Relaxed structures: MgS/MgS0.75Se0.0625Te0.1875 on Zn0.9375Cd0.0625Se(001)

Each layer is strained to the substrate's lattice, and an alloy is one quasirandom cell.

Bulk MgS, strained in its (001) plane (MgS), relaxed in r2SCAN+rVV10:
{"group": "I-4m2", "cell": {"a": 4.014, "c": 5.608}, "sites": [["Mg", "2d", 0, 0.5, 0.75], ["S", "2b", 0, 0, 0.5]]}

Bulk MgS0.75Se0.0625Te0.1875, strained in its (001) plane (16 Mg, 12 S, 1 Se and 3 Te atoms), relaxed in r2SCAN+rVV10:
32
Lattice="8.0271 0 0 0 8.0271 0 0 0 11.9609" pbc="T T T"
Mg 0.168 0.066 0.595
Mg 3.844 0.166 0.734
Mg 0.001 3.945 0.764
Mg 4.013 3.848 0.903
S 1.958 0.064 2.261
Te 6.066 0.064 2.262
S 1.96 3.947 2.263
S 6.067 3.946 2.267
Mg 1.839 6.019 3.591
Mg 2.001 2.007 3.792
Mg 6.19 5.852 3.761
Mg 6.024 2.173 3.959
S 0.041 2.024 5.271
S 3.977 2.022 5.292
S 0.046 5.992 5.293
Te 3.97 6.009 5.286
Mg -0.001 0.026 6.687
Mg 0.037 3.974 6.72
Mg 4.013 0.17 6.886
Mg 4.011 3.845 6.895
S 1.947 0.087 8.204
S 6.077 0.085 8.204
S 1.965 3.935 8.207
S 6.085 3.928 8.198
Mg 1.902 6.017 9.459
Mg 6.128 6.02 9.477
Mg 1.967 2.027 9.733
Mg 6.026 2.009 9.764
Se 0.016 5.981 11.149
S 0.008 2.049 11.171
S 3.977 2.051 11.167
Te 4.003 5.977 11.158

A superlattice of the two layers (48 Mg, 42 S, 1 Se and 5 Te atoms), relaxed in r2SCAN:
96
Lattice="8.0271 0 0 0 8.0271 0 0 0 34.7643" pbc="T T T"
Mg 0.005 8.017 0.641
Mg 0.041 4.025 0.703
Mg 4.008 0.153 0.806
Mg 3.984 3.864 0.861
S 1.964 0.025 2.144
S 6.062 0.025 2.125
S 6.063 3.99 2.142
S 1.969 3.99 2.21
Mg 2.003 6.038 3.544
Mg 6.026 6.025 3.516
Mg 1.97 1.989 3.596
Mg 6.06 2.003 3.567
S 4.022 2.003 4.936
S 4.022 6.025 4.927
S 8.021 6.025 4.945
S 8.02 2.003 5.009
Mg 4.015 4.017 6.336
Mg 4.017 8.025 6.342
Mg 0 4.031 6.366
Mg 8.025 8.01 6.371
S 2.015 4.017 7.754
S 6.013 4.017 7.753
S 2.016 8.023 7.752
S 6.013 8.023 7.752
Mg 6.02 2.003 9.146
Mg 2.008 2.005 9.154
Mg 2.011 6.022 9.159
Mg 6.018 6.024 9.151
S 4.019 1.997 10.552
S 8.022 1.998 10.552
S 4.019 6.029 10.552
S 8.022 6.029 10.551
Mg 4.034 4.015 11.932
Mg 8.007 4.015 11.938
Mg 4.02 8.024 11.965
Mg 8.021 8.025 11.971
S 2.011 4.018 13.288
S 6.016 4.019 13.363
S 2.011 8.02 13.366
S 6.016 8.02 13.386
Mg 2.024 2.045 14.704
Mg 2.011 5.978 14.728
Mg 6.004 2.014 14.771
Mg 6.015 6.012 14.797
S 0.032 2.049 16.102
S 3.981 2.054 16.165
S 0.032 5.971 16.161
S 3.98 5.975 16.174
Mg 0.158 0.023 17.439
Mg 3.848 -0.001 17.49
Mg 0.007 3.975 17.612
Mg 4.004 4.016 17.668
S 1.98 0.038 19.052
Te 6.04 0.03 19.06
S 1.978 3.987 19.07
S 6.045 3.971 19.06
Mg 1.839 6.031 20.418
Mg 2.01 2.012 20.555
Mg 6.195 5.846 20.586
Mg 6.002 2.167 20.718
S 0.033 2.032 22.027
S 3.971 2.031 22.076
S 0.047 6 22.106
Te 3.973 6.012 22.099
Mg 0.001 0.048 23.469
Mg 0.027 3.971 23.503
Mg 4.013 0.183 23.669
Mg 4.004 3.845 23.694
S 1.949 0.09 24.988
S 6.078 0.086 24.986
S 1.955 3.936 24.99
S 6.082 3.927 24.985
Mg 1.911 6.016 26.245
Mg 6.127 6.02 26.262
Mg 1.985 2.033 26.51
Mg 6.041 2.007 26.54
S 0.021 2.037 27.94
S 3.991 2.052 27.94
Se 0.018 5.971 27.931
Te 4.006 5.979 27.941
Mg 0.158 0.063 29.332
Mg 3.843 0.17 29.467
Mg 8.026 3.919 29.495
Mg 4.016 3.846 29.636
S 1.952 0.079 30.989
Te 6.062 0.066 31.001
S 1.956 3.937 30.987
S 6.07 3.925 30.998
Mg 1.841 6.021 32.291
Mg 1.977 2.014 32.534
Mg 6.192 5.84 32.474
Mg 6.028 2.165 32.707
S 0.037 2.038 34.046
S 3.964 2.034 34.024
S 0.053 5.99 33.986
Te 3.965 5.996 33.976
